Relaxed structures: Au5Sn with Fe on 2 of 20 Au sites and Zn on 2 of 4 Sn sites

The cell and atoms relaxed within their starting symmetry. The learned potential PET-MAD chose the sites of any additives.

The crystal (Au18Fe2Sn2Zn2), relaxed in r2SCAN:
24
Lattice="7.552 0.0005 -0.0142 0.7297 7.5852 -0.0692 3.4017 3.0622 7.2483" pbc="T T T"
Zn 3.744 0.053 0.041
Zn 0.44 3.764 0.004
Au 3.213 5.066 -0.041
Au 5.436 3.593 0.983
Au 6.531 6.154 0.979
Au 1.944 7.49 1.132
Au 2.644 2.441 1.233
Au 8.956 4.882 2.212
Au 4.801 1.059 2.442
Au 7.584 2.273 2.363
Au 4.064 6.167 2.443
Au 6.381 4.666 3.508
Sn 7.862 7.245 3.505
Sn 3.721 3.51 3.647
Fe 2.96 8.437 3.687
Au 8.717 3.18 4.798
Au 5.311 7.111 4.834
Au 6.102 2.132 4.982
Au 10.198 6.024 4.956
Fe 9.057 8.272 5.806
Au 7.581 5.598 5.97
Au 4.09 9.309 6.01
Au 4.918 4.52 6.087
Au 9.816 4.181 7.218
